Relaxed point defects in Li2CO3 (C2/c)

Each is one defect in a periodic cell, named by the atoms that it adds and removes. Nearby atoms may have rearranged, and its site needn't be the most stable one. Unless it was free, the lattice is the bulk crystal's, which may come from another functional.

O in place of one C atom (C15Li32O49, charge -2), loosely relaxed in r2SCAN:
96
Lattice="-8.3124 4.9712 -0.0368 8.3124 4.9712 0.0368 5.0549 0 -11.1618" pbc="T T T"
O 0.646 4.026 -10.359
Li -0.869 5.18 -10.412
O 7.638 2.188 -10.312
O 11.22 4.809 -10.327
Li 2.957 7.871 -10.275
O 4.438 1.708 -10.227
O 3.37 4.894 -10.157
Li 7.135 5.286 -10.209
O 7.635 7.188 -10.2
Li 3.001 2.898 -10.093
O 4.251 0.268 -9.967
C 0.422 2.838 -9.95
C 8.577 2.863 -9.76
C 4.452 5.545 -9.796
O 4.483 6.827 -9.828
O 8.493 4.129 -9.616
O 5.473 4.866 -9.421
Li 1.665 5.304 -9.37
O 1.337 7.209 -9.381
O 1.347 2.224 -9.278
Li 6.027 8.138 -9.249
Li 6.012 1.606 -9.119
Li 9.91 5.286 -9.139
O -1.714 4.858 -8.915
Li 5.916 4.618 -7.585
Li 1.705 7.193 -7.475
Li 1.684 2.198 -7.395
O 2.04 5.245 -7.35
O 6.251 2.704 -7.275
Li -2.295 4.66 -7.265
O 10.409 5.297 -7.231
O 6.189 7.67 -7.09
O 3.124 3.329 -6.954
C 3.115 4.607 -6.987
O 7.343 5.769 -7.007
O 3.13 8.321 -6.97
C 7.287 7.044 -6.889
C 3.156 9.6 -6.931
C -1.045 7.098 -6.752
O 4.179 5.264 -6.654
O 0.044 2.743 -6.591
Li 0.298 4.662 -6.567
O -4.104 5.257 -6.566
O 0.066 7.763 -6.586
Li 4.568 2.179 -6.472
Li 8.736 4.67 -6.473
Li 4.511 7.151 -6.49
O -1.124 5.904 -6.317
Li 4.621 5.258 -4.682
Li 0.417 2.731 -4.648
Li -3.688 5.232 -4.646
Li 0.439 7.715 -4.637
O 4.977 2.174 -4.487
O 0.813 4.604 -4.523
O 9.111 4.643 -4.493
O 4.872 7.155 -4.54
C -2.332 2.792 -4.25
C 1.866 0.329 -4.194
O 1.874 1.605 -4.225
O 6.029 4.115 -4.182
C 1.866 5.275 -4.204
O 1.847 6.554 -4.192
O -1.271 2.105 -4.062
C 6.031 2.84 -4.127
O -2.319 4.068 -4.132
O 2.953 4.638 -3.888
O -5.388 4.65 -3.868
Li -0.89 5.25 -3.785
O -1.228 7.181 -3.752
Li 3.283 2.747 -3.736
Li 3.257 7.72 -3.714
Li 7.437 5.283 -3.648
Li -4.954 4.664 -1.886
Li 3.36 4.716 -1.938
O 3.709 2.812 -1.825
O 7.86 5.249 -1.754
O -0.438 5.304 -1.757
Li -0.79 7.184 -1.822
O 3.705 7.764 -1.828
O 4.825 5.854 -1.651
O 0.621 3.362 -1.454
O -3.55 5.845 -1.526
C -3.546 7.12 -1.499
C 4.794 7.125 -1.507
C 0.622 4.635 -1.427
O 0.649 8.323 -1.4
C 0.625 9.602 -1.426
O -6.628 5.305 -1.156
O -2.498 2.801 -1.101
O 1.699 5.284 -1.082
O -2.495 7.768 -1.12
Li -0.698 2.029 -0.997
Li 2.043 2.236 -0.954
Li 6.154 4.701 -1.015
Li -2.144 4.705 -0.927
Li 2.069 7.196 -0.914

O in place of one C atom (C15Li32O49, charge -1, atomic moments summing to 0.8 μB), loosely relaxed in r2SCAN:
96
Lattice="-8.3124 4.9712 -0.0368 8.3124 4.9712 0.0368 5.0549 0 -11.1618" pbc="T T T"
O 4.433 0.301 -10.373
Li -1.019 5.167 -10.421
O 4.419 1.727 -10.346
Li 3.006 7.781 -10.273
O 7.608 2.136 -10.182
Li 2.943 2.875 -10.196
O 11.435 4.74 -10.2
O 3.367 4.803 -10.154
Li 7.141 5.247 -10.21
O 7.562 7.178 -10.102
O 0.468 4.08 -10.045
C 0.346 2.825 -9.835
C 8.608 2.831 -9.759
C 4.453 5.432 -9.782
O 4.484 6.716 -9.788
O 8.576 4.107 -9.75
O 5.476 4.749 -9.419
O 1.365 7.182 -9.38
O 1.343 2.164 -9.336
Li 1.714 5.292 -9.319
Li 9.969 5.26 -9.171
Li 5.911 7.937 -9.206
Li 5.908 1.816 -9.14
O -2.222 4.85 -9.072
Li 5.914 4.618 -7.551
Li 1.739 7.191 -7.452
Li 1.724 2.184 -7.414
O 6.255 2.697 -7.311
Li -2.403 4.662 -7.262
O 2.081 5.264 -7.327
O 10.401 5.273 -7.257
O 6.231 7.711 -7.179
O 3.152 3.332 -6.984
C 3.153 4.609 -6.985
O 7.338 5.789 -6.998
O 3.163 8.321 -6.965
C -1.005 7.079 -6.869
C 7.316 7.065 -6.918
C 3.155 9.598 -6.938
O 0.073 2.753 -6.611
O -4.124 5.285 -6.563
O 4.219 5.258 -6.639
O -1.018 5.826 -6.635
O 0.065 7.771 -6.613
Li 8.736 4.681 -6.467
Li 4.552 7.153 -6.476
Li 4.57 2.2 -6.443
Li 0.427 4.65 -6.444
Li 4.631 5.252 -4.669
Li 0.454 7.725 -4.654
Li 0.442 2.729 -4.629
Li -3.707 5.238 -4.637
O 4.971 2.172 -4.496
O 0.828 4.613 -4.504
O 9.125 4.655 -4.523
O 4.903 7.154 -4.523
C 1.877 0.33 -4.199
O 1.897 1.605 -4.223
C -2.311 2.809 -4.234
C 6.038 2.824 -4.151
O -2.312 4.089 -4.161
O 6.043 4.1 -4.186
C 1.882 5.289 -4.176
O 1.856 6.566 -4.18
O -1.246 2.14 -3.999
O -5.387 4.641 -3.857
O 2.966 4.66 -3.842
O -1.215 7.148 -3.815
Li 3.288 2.76 -3.695
Li -0.872 5.223 -3.723
Li 7.447 5.282 -3.709
Li 3.271 7.716 -3.686
Li -4.976 4.705 -1.917
Li 3.363 4.742 -1.882
Li -0.786 7.207 -1.877
O 3.712 2.836 -1.763
O -0.432 5.327 -1.753
O 7.86 5.273 -1.837
O 3.667 7.789 -1.759
O 0.645 3.396 -1.456
O -3.564 5.86 -1.47
O 4.808 5.892 -1.497
C -3.546 7.135 -1.452
C 0.603 9.627 -1.452
C 0.633 4.669 -1.414
C 4.759 7.168 -1.425
O 0.628 8.35 -1.399
Li -0.732 2.111 -1.216
O -6.654 5.331 -1.151
O -2.532 2.876 -1.062
O -2.476 7.77 -1.093
Li 6.167 4.702 -0.974
O 1.697 5.32 -1.045
Li 2.039 2.259 -0.895
Li -2.122 4.755 -0.933
Li 2.029 7.218 -0.865

Li in place of one O atom (C16Li33O47, charge +1), loosely relaxed in r2SCAN:
96
Lattice="-8.3124 4.9712 -0.0368 8.3124 4.9712 0.0368 5.0549 0 -11.1618" pbc="T T T"
Li -1.066 5.145 -10.467
Li 5.447 3.199 -10.288
Li 2.904 2.737 -10.24
Li 7.068 5.391 -10.216
Li 3.018 7.714 -10.248
O 3.604 4.549 -10.121
O 11.654 4.69 -10.113
O 7.463 7.268 -10.145
O 7.352 2.149 -10.045
O 0.398 4.122 -9.882
C 4.409 0.362 -9.833
O 4.407 1.655 -9.755
C 0.271 2.851 -9.832
C 4.664 5.255 -9.755
C 8.432 2.83 -9.739
O 8.392 4.105 -9.731
O 4.468 6.526 -9.692
O -2.8 4.717 -9.593
O 1.217 7.176 -9.479
O 1.263 2.116 -9.441
Li 1.806 5.282 -9.357
Li 9.917 5.193 -9.269
Li 5.804 7.815 -9.223
Li 6.085 1.391 -8.614
Li 1.72 2.21 -7.511
Li 5.865 4.71 -7.527
Li 1.745 7.243 -7.504
O 2.136 5.357 -7.405
O 6.239 2.838 -7.252
O 10.432 5.305 -7.327
O 6.232 7.769 -7.298
O 7.34 5.842 -7.126
O -1.004 5.883 -7.072
O 3.214 8.363 -7.051
O 3.094 3.384 -6.999
C 3.154 4.659 -7.006
C 7.318 7.114 -7.019
C -0.991 7.175 -6.961
C 3.193 9.639 -7.012
O 0.054 2.802 -6.665
O -4.08 5.346 -6.656
Li -2.303 4.533 -6.583
Li 0.482 4.729 -6.592
O 4.234 5.258 -6.608
Li 4.544 7.144 -6.552
O 0.075 7.792 -6.601
Li 8.746 4.741 -6.485
Li 4.514 2.299 -6.424
Li 0.5 2.783 -4.734
Li 4.623 5.248 -4.65
O -2.215 4.149 -4.567
O 0.853 4.676 -4.62
Li -3.755 5.319 -4.646
O 5 7.168 -4.565
Li 0.48 7.782 -4.64
O 4.965 2.218 -4.507
O 9.118 4.724 -4.527
C -2.25 2.874 -4.332
C 1.878 0.378 -4.188
C 6.045 2.851 -4.158
C 1.896 5.332 -4.212
O 1.889 6.608 -4.21
O 1.899 1.654 -4.145
O 6.053 4.126 -4.13
O -1.205 2.286 -3.85
O -5.383 4.665 -3.889
O -1.206 7.148 -3.876
O 2.948 4.687 -3.807
Li -0.822 5.25 -3.803
Li 3.314 2.804 -3.668
Li 7.451 5.311 -3.674
Li 3.308 7.736 -3.724
Li -4.932 4.72 -1.953
Li -0.821 2.29 -1.886
Li 3.367 4.754 -1.863
Li -0.796 7.197 -1.935
O -0.438 5.262 -1.848
O 3.724 7.8 -1.784
O 3.734 2.841 -1.702
O 7.872 5.364 -1.73
O 0.603 8.378 -1.481
C 0.619 9.653 -1.46
C 0.6 4.683 -1.352
O -3.533 5.865 -1.403
O 4.788 5.88 -1.375
C -3.518 7.144 -1.396
C 4.779 7.156 -1.391
O -6.606 5.313 -1.165
O 0.565 3.406 -1.113
O 1.664 5.346 -1.056
Li 2.067 2.213 -0.97
O -2.486 2.851 -1.046
Li 2.034 7.257 -0.964
O -2.445 7.781 -1.048
Li -2.089 4.736 -0.879
Li 6.203 4.717 -0.928

Li in place of one O atom (C16Li33O47, charge +3), loosely relaxed in r2SCAN:
96
Lattice="-8.3124 4.9712 -0.0368 8.3124 4.9712 0.0368 5.0549 0 -11.1618" pbc="T T T"
Li 7.985 5.387 -10.855
Li 5.867 2.78 -10.687
Li -1.091 5.2 -10.575
Li 2.873 2.548 -10.337
Li 2.755 7.948 -10.26
O 7.498 7.106 -10.225
O 11.661 4.783 -10.083
O 4.517 1.699 -9.855
O 7.462 2.102 -9.932
O 3.903 4.419 -9.94
C 4.136 5.555 -9.854
C 4.454 0.403 -9.835
C 0.217 2.785 -9.82
O 8.611 4.031 -9.812
O 0.206 4.061 -9.816
O 4.374 6.698 -9.775
C 8.55 2.766 -9.682
O -2.788 4.732 -9.541
O 1.253 2.126 -9.4
O 1.3 7.099 -9.326
Li 6.021 7.89 -9.232
Li 9.974 5.211 -9.1
Li 1.025 5.319 -8.801
Li 6.145 1.471 -8.624
Li 1.769 2.249 -7.446
Li 1.846 7.225 -7.364
O 2.165 5.318 -7.295
O 6.329 7.722 -7.328
O 6.317 2.735 -7.153
O 10.547 5.345 -7.235
O -0.796 5.838 -7.165
O 3.296 8.361 -7.077
C 3.227 4.646 -6.962
C 3.299 9.632 -6.98
O 3.186 3.374 -6.927
Li -2.215 4.556 -6.931
O 7.433 5.829 -6.907
C -0.87 7.122 -6.944
C 7.4 7.097 -6.924
O 4.313 5.292 -6.674
O 0.113 2.829 -6.58
Li 6.096 4.55 -6.622
O -3.945 5.298 -6.631
Li 4.57 2.225 -6.455
Li 4.648 7.177 -6.546
O 0.16 7.771 -6.544
Li 0.555 4.695 -6.391
Li 8.882 4.728 -6.425
Li 4.605 5.356 -4.684
Li 0.456 2.783 -4.638
Li -3.709 5.318 -4.611
O 4.985 7.256 -4.571
Li 0.481 7.84 -4.579
O 4.986 2.221 -4.539
O 6.087 4.16 -4.49
O 0.824 4.69 -4.486
O 9.123 4.777 -4.48
C 6.055 2.89 -4.265
C -2.29 2.902 -4.153
C 1.889 5.374 -4.19
O 1.87 6.645 -4.18
C 1.861 0.419 -4.099
O -2.309 4.188 -3.99
O 1.822 1.696 -3.894
Li 3.342 2.857 -3.86
O -5.37 4.731 -3.894
O 2.984 4.736 -3.901
O -1.233 2.237 -3.835
Li -0.804 5.37 -3.752
O -1.215 7.262 -3.827
Li 3.294 7.806 -3.779
Li 7.421 5.302 -3.747
Li 3.311 4.717 -2.019
Li 1.883 2.117 -1.934
Li -0.901 2.217 -1.909
Li -5.038 4.733 -1.949
Li -0.939 7.241 -1.87
O 3.656 2.855 -1.835
Li -2.333 4.566 -1.797
O -0.527 5.298 -1.752
O 7.722 5.314 -1.76
O 3.64 7.812 -1.803
O -3.618 5.89 -1.485
C -3.625 7.169 -1.452
C 0.478 9.636 -1.452
C 0.54 4.667 -1.407
O 0.484 8.368 -1.365
O 0.514 3.369 -1.298
C 4.623 7.137 -1.319
O -6.751 5.344 -1.225
O -2.566 2.763 -1.088
O 1.628 5.298 -1.138
O 4.502 5.875 -1.081
Li 1.919 7.239 -1.024
O -2.59 7.821 -1.003
Li 6.07 4.762 -0.877

Li in place of one O atom (C16Li33O47, charge -1), loosely relaxed in r2SCAN:
96
Lattice="-8.3124 4.9712 -0.0368 8.3124 4.9712 0.0368 5.0549 0 -11.1618" pbc="T T T"
Li -1.109 5.168 -10.498
Li 2.944 2.783 -10.279
Li 6.958 5.311 -10.197
Li 3.056 7.721 -10.235
O 3.499 4.63 -10.1
O 11.742 4.695 -10.072
O 7.437 7.239 -10.117
O 7.458 2.092 -10.046
O 0.333 4.124 -9.896
O 8.433 4.103 -9.855
C 0.244 2.846 -9.848
C 8.498 2.83 -9.771
C 4.618 5.273 -9.78
C 4.456 0.429 -9.739
O 4.375 1.704 -9.672
O 4.504 6.556 -9.728
O 1.27 2.135 -9.503
O -2.738 4.815 -9.471
O 1.295 7.224 -9.461
Li 9.923 5.19 -9.291
Li 1.755 5.304 -9.345
Li 5.797 7.847 -9.18
Li 5.329 3.285 -9.046
Li -1.758 6.274 -8.407
Li 1.65 2.217 -7.529
O 6.082 2.848 -7.374
O 10.338 5.28 -7.364
O 2.01 5.354 -7.391
Li 1.493 7.253 -7.432
O 6.165 7.807 -7.237
O 3.062 3.397 -7.149
O 7.346 5.922 -7.122
C 3.062 4.673 -7.04
C 7.284 7.185 -6.996
O 3.032 8.302 -6.985
C 3.062 9.581 -6.989
O 0.014 2.904 -6.675
Li 5.979 4.62 -6.72
O -4.208 5.251 -6.619
O 4.103 5.292 -6.592
O -1.229 5.923 -6.591
Li 4.441 2.22 -6.538
Li -2.412 4.545 -6.475
Li 0.338 4.872 -6.47
Li 4.443 7.149 -6.513
O -0.058 7.874 -6.533
Li 8.66 4.718 -6.435
C -1.323 7.32 -6.401
C 6.372 2.75 -4.912
O 6.288 4.159 -4.869
O 5.084 2.214 -4.751
Li 0.563 2.778 -4.715
Li 4.701 5.14 -4.657
Li 0.575 7.783 -4.702
O 0.941 4.655 -4.574
Li -3.674 5.399 -4.623
O -2.227 4.089 -4.458
O 9.247 4.753 -4.497
O 5.001 7.108 -4.53
C -2.236 2.808 -4.308
C 2 0.413 -4.179
O 2.053 1.689 -4.23
C 1.985 5.313 -4.181
O 1.987 6.589 -4.191
Li -0.808 5.377 -3.961
O -1.077 7.241 -3.966
O -1.169 2.191 -3.916
Li 3.564 2.784 -3.754
O -5.276 4.705 -3.809
O 3.034 4.663 -3.772
Li 7.454 5.146 -3.817
Li 3.358 7.757 -3.7
Li -0.857 7.266 -2.117
Li -0.796 2.252 -1.976
Li -4.921 4.737 -1.9
O -0.441 5.33 -1.871
Li 3.354 4.712 -1.823
O 7.84 5.321 -1.789
O 3.739 2.81 -1.696
O 3.716 7.789 -1.718
C 0.598 4.684 -1.459
C 0.594 9.643 -1.474
O 0.597 3.402 -1.432
C -3.507 7.142 -1.367
C 4.788 7.146 -1.373
O 0.6 8.37 -1.448
O -3.509 5.861 -1.334
O 4.793 5.869 -1.346
O -6.649 5.335 -1.175
O -2.455 2.838 -1.087
O 1.656 5.326 -1.059
O -2.447 7.8 -1.019
Li 2.012 2.278 -0.897
Li 6.227 4.721 -0.873
Li -2.03 4.755 -0.905
Li 1.992 7.209 -0.942

Li in place of one O atom (C16Li33O47, charge -3), loosely relaxed in r2SCAN:
96
Lattice="-8.3124 4.9712 -0.0368 8.3124 4.9712 0.0368 5.0549 0 -11.1618" pbc="T T T"
Li 2.987 2.015 -10.186
O 3.295 4.489 -10.182
Li -1.422 5.197 -10.18
Li 7.047 5.21 -10.219
O 7.301 2.129 -10.077
O 7.343 7.168 -10.118
O 11.445 5.011 -10.049
O 4.302 6.47 -9.855
C 8.416 2.75 -9.769
C 0.107 2.844 -9.792
O 0.108 4.119 -9.751
C 4.312 5.192 -9.819
O 8.418 4.034 -9.706
O 1.166 7.047 -9.583
Li 2.937 7.939 -9.605
O 1.16 2.174 -9.466
O 5.397 4.568 -9.431
O -3.003 4.713 -9.306
Li 1.686 5.168 -9.22
Li 9.781 5.23 -9.169
Li 5.586 7.786 -9.238
Li 5.631 2.568 -9.147
C 4.06 0.412 -9.024
O 3.216 8.328 -7.743
C 3.429 9.711 -7.671
Li 5.783 4.856 -7.553
Li 1.709 2.345 -7.466
Li -2.383 4.642 -7.486
O 2.093 5.191 -7.371
O 10.511 5.43 -7.409
O 6.19 7.641 -7.338
Li 3.959 1.803 -7.227
O 6.124 2.859 -7.218
Li 1.879 7.094 -7.06
O 7.368 5.78 -7.002
O -1.037 5.918 -7.049
C 7.292 7.058 -7
C -1.072 7.19 -6.993
O 0.004 2.805 -6.701
O -0.006 7.85 -6.676
Li 0.392 4.737 -6.608
Li 8.943 4.736 -6.558
O -3.999 5.037 -6.649
Li 4.374 7.27 -6.555
O 3.032 3.308 -6.408
C 2.92 4.721 -6.362
O 4.254 5.254 -6.445
Li 4.834 3.497 -5.834
C 2.307 5.207 -4.953
O 2.266 6.622 -4.977
Li -3.615 5.196 -4.851
Li 0.678 2.833 -4.829
O 1.009 4.701 -4.787
Li 0.669 7.619 -4.8
O 9.26 4.579 -4.559
Li 4.779 5.444 -4.556
O 5.113 7.289 -4.459
O 5.135 2.131 -4.376
O 6.194 4.07 -4.316
O -2.03 4.198 -4.271
C 1.979 0.281 -4.177
C -2.094 2.927 -4.231
O 1.924 1.553 -4.118
C 6.22 2.789 -4.14
O -1.044 2.218 -3.913
O 3.156 4.737 -3.93
Li 3.324 2.82 -3.838
O -5.274 4.617 -3.823
Li -0.517 5.249 -3.818
Li 7.605 5.24 -3.79
O -1 7.165 -3.83
Li 3.329 7.653 -3.825
Li 3.309 4.687 -2.054
Li -0.757 2.181 -1.972
Li -4.921 4.681 -1.897
O -0.435 5.229 -1.771
O 7.889 5.251 -1.787
Li -0.807 7.131 -1.836
O 3.669 2.763 -1.738
O 3.72 7.72 -1.734
O 4.771 5.766 -1.46
C -3.534 7.123 -1.467
O 0.636 3.312 -1.388
C 0.63 4.59 -1.404
O -3.514 5.839 -1.417
C 4.788 7.04 -1.428
O 0.635 8.288 -1.445
C 0.625 9.567 -1.432
O -2.473 7.811 -1.238
O -2.441 2.697 -1.126
O -6.632 5.24 -1.084
O 1.683 5.253 -1.042
Li 2.053 2.165 -0.887
Li -2.143 4.623 -0.904
Li 2.038 7.157 -0.892
Li 6.221 4.684 -0.729

Li in place of one O atom (C16Li33O47, charge +2, atomic moments summing to 0.6 μB), loosely relaxed in r2SCAN:
96
Lattice="-8.3124 4.9712 -0.0368 8.3124 4.9712 0.0368 5.0549 0 -11.1618" pbc="T T T"
Li 5.848 2.688 -10.809
Li -1.038 5.222 -10.439
Li 2.953 2.742 -10.346
Li 2.964 7.765 -10.281
Li 7.245 5.329 -10.236
O 11.745 4.689 -10.107
O 7.512 7.185 -10.105
O 3.488 4.583 -10.02
O 4.506 1.674 -9.896
O 7.437 2.15 -9.932
O 0.337 4.104 -9.865
C 4.445 5.362 -9.897
C 4.473 0.38 -9.801
C 0.296 2.83 -9.817
O 8.538 4.089 -9.756
O 4.515 6.597 -9.788
C 8.534 2.814 -9.7
O 1.336 2.145 -9.456
O -2.775 4.764 -9.368
O 1.307 7.145 -9.436
Li 9.999 5.22 -9.256
Li 1.692 5.252 -9.287
Li 5.899 7.808 -9.223
Li 6.092 1.644 -8.648
Li 1.766 2.25 -7.51
Li 1.777 7.196 -7.463
O 2.139 5.309 -7.383
Li -2.38 4.594 -7.261
O 10.486 5.333 -7.324
O 6.265 7.733 -7.285
O 6.252 2.81 -7.13
O -0.958 5.867 -7.092
O 3.209 8.357 -7.034
C 3.214 9.63 -6.985
O 3.142 3.381 -6.883
C 3.168 4.658 -6.933
O 7.352 5.819 -6.94
C -0.954 7.146 -6.92
C 7.346 7.094 -6.949
O 0.093 2.795 -6.66
Li 5.989 4.597 -6.561
Li 0.48 4.705 -6.576
O -4.044 5.3 -6.597
O 0.114 7.774 -6.579
Li 8.829 4.73 -6.506
O 4.206 5.31 -6.518
Li 4.577 7.185 -6.485
Li 4.524 2.228 -6.404
Li 0.471 2.79 -4.715
O 0.825 4.697 -4.612
Li -3.713 5.273 -4.606
Li 0.5 7.826 -4.648
O 4.991 2.199 -4.498
O 9.148 4.773 -4.541
Li 4.54 5.359 -4.544
O 4.948 7.26 -4.509
O 6.05 4.164 -4.436
C 6.052 2.889 -4.239
C 1.857 5.355 -4.182
O 1.854 6.63 -4.156
C 1.861 0.41 -4.094
C -2.303 2.897 -4.134
O 1.82 1.691 -3.894
O -1.222 2.228 -3.899
O -2.319 4.172 -3.934
O -1.194 7.267 -3.853
Li 3.353 2.859 -3.802
O -5.391 4.721 -3.815
O 2.901 4.702 -3.766
Li 7.439 5.293 -3.774
Li -0.807 5.353 -3.832
Li 3.263 7.786 -3.68
Li -0.874 2.215 -1.974
Li 1.93 2.105 -1.935
Li -4.996 4.709 -1.855
O -0.437 5.325 -1.859
Li -0.843 7.246 -1.889
O 3.695 2.839 -1.793
Li 3.305 4.714 -1.817
O 7.808 5.306 -1.8
Li -2.241 4.607 -1.702
O 3.674 7.796 -1.73
O 0.549 3.373 -1.376
C 0.571 4.677 -1.407
O -3.578 5.874 -1.442
C 4.728 7.127 -1.383
C -3.575 7.152 -1.436
C 0.552 9.651 -1.421
O 4.71 5.854 -1.337
O 0.58 8.382 -1.342
O -2.494 2.803 -1.12
O -6.713 5.383 -1.115
O 1.615 5.29 -0.963
O -2.52 7.806 -1.048
Li 6.156 4.728 -0.909
Li 1.999 7.216 -0.9

Li in place of one O atom (C16Li33O47, charge -2, atomic moments summing to 0.6 μB), loosely relaxed in r2SCAN:
96
Lattice="-8.3124 4.9712 -0.0368 8.3124 4.9712 0.0368 5.0549 0 -11.1618" pbc="T T T"
Li 2.902 2.335 -10.321
Li 7.106 5.193 -10.257
O 3.339 4.405 -10.159
Li -1.395 5.211 -10.22
O 7.303 2.144 -10.09
O 11.513 5.126 -10.056
O 7.365 7.147 -10.124
O 4.252 6.439 -9.856
C 8.44 2.726 -9.78
C 0.107 2.848 -9.792
C 4.327 5.167 -9.809
O 8.481 4.01 -9.717
O 0.081 4.119 -9.736
O 1.161 6.988 -9.594
Li 2.885 7.791 -9.582
O 1.18 2.197 -9.475
O 5.44 4.604 -9.425
O -3.004 4.676 -9.308
Li 5.635 7.692 -9.262
Li 1.677 5.136 -9.204
Li 9.794 5.275 -9.187
Li 5.795 2.754 -9.129
C 4.071 0.206 -9.049
O 3.144 8.306 -7.739
C 3.425 9.667 -7.651
Li 5.783 4.915 -7.528
Li 1.712 2.379 -7.444
Li -2.337 4.583 -7.442
O 2.093 5.168 -7.372
O 10.559 5.454 -7.43
O 6.182 7.598 -7.369
O 6.105 2.852 -7.221
O -1.053 5.912 -7.063
Li 3.97 1.776 -6.986
O 7.411 5.77 -7.027
C 7.299 7.044 -7.019
Li 1.85 7.053 -6.999
C -1.084 7.182 -6.994
O -0.014 2.818 -6.71
O -3.983 4.96 -6.657
O -0.024 7.844 -6.676
Li 0.386 4.74 -6.598
Li 8.963 4.723 -6.566
Li 4.352 7.274 -6.505
O 3.05 3.304 -6.395
C 2.923 4.717 -6.356
O 4.245 5.27 -6.446
Li 4.856 3.557 -5.817
C 2.302 5.213 -4.957
O 2.257 6.632 -4.998
Li 0.658 2.837 -4.815
O 1.008 4.702 -4.79
Li -3.613 5.166 -4.822
Li 0.653 7.622 -4.781
O 9.257 4.584 -4.575
Li 4.775 5.461 -4.534
O 5.099 7.306 -4.483
O 5.128 2.12 -4.421
O 6.178 4.067 -4.315
O -2.014 4.197 -4.303
C 1.974 0.285 -4.188
C 6.205 2.783 -4.153
C -2.1 2.927 -4.25
O 1.922 1.557 -4.131
O -1.061 2.211 -3.918
O 3.15 4.755 -3.933
Li 3.32 2.831 -3.847
O -5.279 4.62 -3.834
Li 7.599 5.236 -3.8
Li -0.516 5.251 -3.818
O -1.021 7.16 -3.826
Li 3.313 7.653 -3.827
Li 3.303 4.697 -2.06
Li -0.767 2.189 -1.989
Li -4.925 4.695 -1.912
O -0.44 5.234 -1.768
O 7.88 5.255 -1.79
Li -0.823 7.136 -1.839
O 3.676 2.78 -1.742
O 3.704 7.727 -1.749
O 0.613 3.313 -1.361
C 0.62 4.591 -1.395
O 4.76 5.781 -1.433
O -3.518 5.85 -1.405
C -3.538 7.136 -1.447
C 4.767 7.055 -1.428
O 0.609 8.293 -1.411
C 0.612 9.572 -1.424
O -2.477 7.813 -1.178
O -2.462 2.723 -1.122
O -6.641 5.243 -1.079
O 1.681 5.248 -1.042
Li 2.05 2.171 -0.923
Li -2.137 4.65 -0.924
Li 2.024 7.153 -0.914
Li 6.223 4.694 -0.776

C in place of one O atom (C17Li32O47, charge +2), loosely relaxed in r2SCAN:
96
Lattice="-8.3124 4.9712 -0.0368 8.3124 4.9712 0.0368 5.0549 0 -11.1618" pbc="T T T"
Li 2.937 2.723 -10.367
Li 1.453 5.431 -10.374
Li 2.948 7.928 -10.405
O 3.274 4.675 -10.33
O 11.645 4.808 -10.215
Li -1.251 5.217 -10.241
O 7.497 2.169 -10.054
Li 7.093 5.277 -10.005
O 7.448 7.164 -9.99
O 0.246 4.117 -9.878
O 4.279 6.681 -9.947
C 0.229 2.845 -9.781
C 8.562 2.849 -9.758
C 4.085 5.444 -9.753
C 4.369 0.435 -9.747
O 4.39 1.713 -9.652
O 8.531 4.12 -9.672
O 1.363 7.181 -9.585
O 1.304 2.194 -9.445
O -2.927 4.713 -9.37
Li 9.986 5.269 -9.287
Li 5.768 7.781 -9.238
Li 5.946 2.573 -9.052
C 5.085 4.978 -8.79
Li 1.763 7.19 -7.662
O 4.663 4.796 -7.572
Li 1.693 2.128 -7.51
Li -2.346 4.678 -7.463
O 10.536 5.286 -7.364
O 2.382 5.353 -7.369
O 6.254 7.713 -7.274
C 3.191 4.448 -7.245
O 6.27 2.665 -7.144
O -0.843 5.764 -7.088
O 3.18 8.27 -7.083
C -0.906 7.029 -6.982
C 3.225 9.544 -6.995
O 3.138 3.273 -6.89
O 7.383 5.827 -6.854
C 7.351 7.101 -6.933
O 0.1 2.823 -6.703
O 0.139 7.737 -6.689
Li 0.551 4.673 -6.561
Li 8.886 4.684 -6.526
O -4.032 5.147 -6.534
Li 4.575 2.056 -6.395
Li 6.25 4.434 -6.391
Li 4.661 7.473 -6.285
Li 0.512 2.752 -4.729
Li 0.554 7.714 -4.728
O 0.908 4.64 -4.638
O 9.232 4.619 -4.589
Li -3.675 5.225 -4.549
O 4.974 2.176 -4.448
O 6.074 4.123 -4.436
O 4.972 7.192 -4.431
C 1.932 0.331 -4.188
O 1.908 1.605 -4.225
C 6.064 2.833 -4.244
C 1.942 5.293 -4.196
O 1.941 6.569 -4.208
C -2.241 2.842 -4.124
O -2.243 4.114 -3.992
O -1.171 2.156 -3.901
O -1.169 7.203 -3.921
O -5.345 4.677 -3.756
Li 7.57 5.217 -3.79
Li -0.737 5.273 -3.781
O 2.965 4.64 -3.743
Li 4.754 5.383 -3.731
Li 3.278 2.75 -3.647
Li 3.252 7.762 -3.616
Li -0.747 2.18 -1.95
Li -0.79 7.223 -1.932
Li -5.034 4.711 -1.806
O -0.392 5.349 -1.833
O 7.876 5.263 -1.841
O 3.639 2.774 -1.673
Li 3.225 4.671 -1.726
O 4.786 5.806 -1.711
O 3.67 7.746 -1.655
C 4.758 7.08 -1.481
C -3.587 7.138 -1.375
O 0.608 8.333 -1.35
C 0.595 9.606 -1.398
O 0.543 3.387 -1.318
Li -2.109 4.622 -1.337
C 0.586 4.664 -1.329
O -3.589 5.853 -1.209
O -2.505 7.817 -1.179
O -2.474 2.712 -1.141
Li 6.216 4.76 -1.012
O -6.701 5.313 -1.002
Li 1.952 2.226 -0.839
O 1.613 5.281 -0.824
Li 1.983 7.18 -0.795
